Relaxed crystal structures

AgPb4O4Cl (P4/n), relaxed in PBE:
{"group": "P4/n", "origin": 2, "cell": {"a": 8.502, "c": 6.617}, "sites": [["Ag", "2c", 0.25, 0.25, 0.1071], ["Pb", "8g", 0.05, 0.6082, 0.2197], ["O", "8g", -0.0004, 0.8386, 0.0651], ["Cl", "2c", 0.25, 0.25, 0.4919]]}

HoBi2O4Cl (P4/mmm), relaxed in PBE:
{"group": "P4/mmm", "cell": {"a": 3.887, "c": 9.085}, "sites": [["Ho", "1a", 0, 0, 0], ["Bi", "2h", 0.5, 0.5, 0.2755], ["O", "4i", 0, 0.5, 0.1513], ["Cl", "1b", 0, 0, 0.5]]}
